Relaxed structures: amorphous Al68Mg22Si10 oxide

A learned potential made each cell by melting and quenching, and DFT then relaxed it at 0 K.

A cell of the glass, with its volume free (Al28Mg9O59Si4), relaxed in r2SCAN+rVV10:
100
Lattice="10.4128 0 0 0 10.4128 0 0 0 10.4128" pbc="T T T"
O 5.033 1.78 0.247
Mg 2.619 5.344 0.294
Al 9.821 0.948 0.555
Al 6.755 5.408 0.61
O 8.544 2.249 0.692
O 1.19 3.969 0.703
O 5.736 6.847 0.675
Mg 9.527 8.44 0.843
Al 6.309 8.491 0.929
Mg 6.827 1.203 1.06
O 4.117 4.473 1.323
O 1.24 8.714 1.334
O 8.886 10.194 1.604
O 0.696 1.036 1.885
O 1.437 6.039 1.955
O 6.808 4.401 2.07
O 6.291 9.773 2.121
Si 1.108 4.421 2.241
O 3.431 0.025 2.344
Mg 8.331 3.284 2.368
Al 1.774 10.132 2.409
Al 5.206 4.113 2.668
O 9.597 7.564 2.736
O 10.236 3.62 2.913
O 7.234 1.684 3.001
Al 0.955 7.555 2.96
Al 8.203 0.179 3.144
Al 4.74 9.683 3.134
O 2.356 4.043 3.204
O 7.103 7.132 3.164
O 4.353 7.899 3.226
Mg 3.224 6.039 3.271
Al 0.397 1.928 3.36
O 4.726 2.577 3.372
O 1.204 9.159 3.833
Si 8.428 7.718 3.865
O 4.987 5.331 3.973
O 9.473 1.127 4.103
Al 3.083 2.658 4.08
Al 5.616 7.06 4.084
O 1.781 1.572 4.271
O 1.721 6.636 4.292
O 8.156 9.282 4.332
Al 6.056 1.751 4.375
O 5.389 0.131 4.557
O 6.374 3.226 5.325
O 8.814 7.008 5.262
O 3.532 3.372 5.572
O 5.862 7.919 5.598
Al 1.33 9.188 5.606
Al 5.021 4.43 5.727
Al 9.247 0.755 5.806
O 7.499 1.105 5.849
Mg 6.654 9.672 5.886
O 9.068 4.203 5.972
Al 1.995 6.312 5.989
O 3.783 6.122 6.122
Al 8.227 5.713 6.313
O 2.718 9.928 6.294
Al 7.818 2.857 6.43
O 6.441 5.53 6.404
O 10.324 9.951 6.415
O 1.082 7.695 6.564
O 1.514 4.782 6.712
Al 5.067 7.061 6.897
O 9.553 2.054 6.97
Al 0.122 3.638 7.033
Mg 9.547 8.097 6.968
Al 2.941 3.624 7.265
O 4.682 3.988 7.506
O 7.853 9.178 7.576
O 1.557 2.54 7.688
O 8.879 6.419 7.767
Si 3.238 9.662 7.777
O 4.162 8.308 7.88
O 7.435 3.569 7.98
O 4.152 0.504 8.228
Mg 0.538 0.641 8.169
Al 6.093 4.735 8.186
O 5.584 6.453 8.499
O 10.277 4.246 8.8
O 1.961 9.496 8.85
Si 7.978 9.616 9.13
Al 9.597 5.914 9.254
O 2.986 3.794 9.367
O 6.914 0.387 9.532
Al 1.262 3.163 9.492
O 9.508 10.1 9.489
Al 5.123 0.365 9.625
Mg 8.513 3.413 9.57
Al 4.647 7.489 9.586
O 0.484 1.68 9.806
O 5.955 4.279 9.91
O 0.132 7.258 9.859
O 2.995 7.07 10.028
Al 1.638 8.181 10.039
Al 4.481 3.4 10.32
O 7.748 8.425 10.275
O 5.013 9.115 10.252
O 8.397 5.313 10.397

A cell of the glass, with its volume free (Al28Mg9O59Si4), relaxed in r2SCAN+rVV10:
100
Lattice="10.4585 0 0 0 10.4585 0 0 0 10.4585" pbc="T T T"
Mg 6.531 0.18 0.14
O 8.132 1.383 0.054
Al 3.501 7.549 0.344
O 2.4 2.104 0.405
O 10.272 2.936 0.552
Al 9.455 4.523 0.566
O 9.571 9.194 0.565
O 1.743 4.798 0.744
O 1.764 7.532 0.765
Al 0.865 9.042 0.794
O 7.839 3.945 1.047
Al 6.54 5.202 1.105
Mg 4.529 2.305 1.246
O 7.107 9.012 1.318
O 5.101 4.252 1.447
O 9.913 5.946 1.382
O 4.695 7.399 1.5
Al 1.502 3.231 1.555
Al 7.851 2.144 1.662
O 3.263 10.281 1.701
Al 1.236 6.158 1.842
Si 8.575 9.372 1.909
O 6.215 1.376 2.037
O 8.711 0.422 2.435
O 7.006 6.383 2.384
Al 6.071 7.916 2.368
O 0.938 9.515 2.503
O 3.1 3.04 2.575
Al 3.961 4.624 2.7
O 2.755 5.814 2.895
Mg 8.928 6.434 2.964
Si 2.382 10.161 3.037
O 0.648 3.909 3.078
O 8.983 8.408 3.136
O 8.446 2.626 3.251
O 0.559 6.922 3.361
Al 5.891 0.397 3.511
O 5.853 9.084 3.644
O 1.949 1.114 3.771
Al 9.669 3.571 3.994
Al 0.181 8.566 3.963
Al 8.861 1.059 4.143
Al 3.396 2.39 4.225
Mg 1.422 5.417 4.223
O 4.534 4.042 4.313
O 2.688 9.135 4.259
O 4.527 1.08 4.373
O 8.97 5.101 4.484
O 7.218 0.701 4.747
O 10.095 10.302 4.775
O 10 2.262 5.145
Al 0.992 1.246 5.294
O 6.361 6.28 5.465
O 2.338 2.763 5.647
Al 5.343 4.774 5.647
O 0.169 7.968 5.667
Al 7.911 5.345 5.819
Al 3.122 9.516 5.9
O 1.666 5.512 6.086
Al 6.424 0.012 6.161
Al 6.043 7.909 6.221
O 6.856 3.922 6.28
O 7.418 8.986 6.337
Mg 9.347 9.242 6.325
O 4.894 9.446 6.275
O 1.747 0.108 6.494
Al 2.58 4.161 6.731
Al 1.251 7.104 6.679
O 4.202 4.831 6.92
O 2.727 8.095 6.975
O 8.738 6.007 7.122
O 6.227 1.399 7.206
Si 6.886 2.877 7.625
O 5.47 7.318 7.789
O 10.013 9.698 8.096
O 8.367 2.773 8.16
Al 1.125 0.118 8.264
O 0.605 6.755 8.273
Al 3.875 7.837 8.29
O 2.176 3.886 8.409
Mg 4.708 1.647 8.465
Si 9.507 6.233 8.497
O 2.851 1.043 8.574
O 5.7 3.355 8.621
O 0.35 1.691 8.692
Mg 5.008 5.21 8.78
Al 1.863 2.409 9.236
O 8.72 7.415 9.249
O 7.2 9.527 9.161
O 9.759 4.886 9.337
O 3.439 6.444 9.341
Mg 6.728 7.63 9.346
Al 8.879 9.175 9.315
Mg 1.663 5.488 9.427
Al 9.332 2.21 9.53
O 3.859 8.938 9.679
O 6.355 5.897 9.994
O 1.509 9.983 9.963
Al 3.215 0.177 10.32
O 4.817 0.993 10.251

A cell of the glass, with its volume free (Al28Mg9O59Si4), relaxed in r2SCAN+rVV10:
100
Lattice="10.3149 0 0 0 10.3149 0 0 0 10.3149" pbc="T T T"
Al 6.348 2.071 0.139
Al 0.566 5.997 0.106
O 5.812 7.546 0.14
O 7.955 2.9 0.236
Mg 8.153 9.9 0.346
O 6.37 0.345 0.486
O 4.042 5.685 0.48
O 10.068 4.69 0.751
Al 2.011 8.518 0.767
O 5.408 3.193 1.093
Si 4.581 7.045 1.091
Al 7.253 7.128 1.157
Al 8.586 4.155 1.327
O 7.277 5.354 1.295
O 9.235 0.681 1.427
O 1.276 7.014 1.419
O 3.728 8.368 1.383
O 4.086 0.945 1.467
Al 3.643 2.735 1.612
O 1.821 9.912 1.908
Al 5.651 4.685 2.136
O 7.381 8.474 2.297
Mg 5.937 10.061 2.348
O 5.424 6.552 2.388
Al 0.155 10.183 2.352
O 2.302 2.198 2.749
O 3.939 4.2 2.675
Al 8.631 1.608 2.808
O 10.009 8.611 2.807
Al 3.098 0.481 2.867
O 8.786 3.346 2.883
Al 0.647 7.055 3.203
O 7.137 0.883 3.368
O 9.257 6.428 3.484
O 10.109 1.039 3.693
O 1.312 5.434 3.679
Al 8.525 8.021 3.652
O 6.396 4.626 3.793
O 4.661 0.084 3.916
Al 2.949 4.897 3.945
Al 1.263 1.93 4.146
Mg 9.79 4.671 4.119
Mg 5.671 6.535 4.347
O 2.241 0.494 4.528
O 3.78 6.336 4.532
O 1.441 8.071 4.766
Al 6.138 0.939 4.871
O 7.076 7.742 4.905
O 0.399 3.073 5.188
Si 6.967 4.038 5.186
O 9.181 8.85 5.256
O 7.153 2.421 5.365
O 2.894 3.83 5.355
Al 2.952 7.498 5.485
Al 3.576 0.013 5.628
O 8.402 4.635 5.637
Mg 9.103 2.141 5.906
Al 0.603 9.356 5.898
O 4.241 8.673 5.983
Si 7.737 8.735 6.034
O 4.741 1.343 6.1
O 6.938 10.154 6.119
O 5.767 4.504 6.203
Al 1.454 3.878 6.364
O 10.166 0.586 6.512
Mg 4.184 3.204 6.685
O 0.591 5.334 6.764
O 2.266 9.934 6.843
O 2.819 7.004 7.182
Mg 8.991 5.571 7.318
O 7.964 7.965 7.487
O 0.501 8.353 7.483
Mg 5.744 0.711 7.7
O 2.22 2.968 7.688
Al 5.821 5.161 7.841
Al 1.229 6.574 7.848
Al 4.178 8.129 7.775
O 9.254 2.628 7.895
O 5.505 6.862 7.935
Al 9.942 1.036 8.196
O 4.429 4.294 8.374
O 7.474 4.866 8.377
O 5.52 9.275 8.469
Al 1.7 9.492 8.476
O 6.482 2.194 8.668
Al 7.9 3.217 8.802
Al 6.643 7.944 8.829
O 3.904 1.171 8.851
O 9.966 6.554 8.912
Al 9.512 8.339 8.859
O 8.963 10.101 8.882
O 1.263 0.962 9.027
Si 2.552 2.017 8.971
O 3.118 8.738 9.245
O 1.892 5.675 9.28
Al 3.289 4.705 9.596
O 0.696 8.826 9.905
O 8.088 7.961 10.032
Mg 4.489 10.043 10.127
O 2.767 3.082 10.272
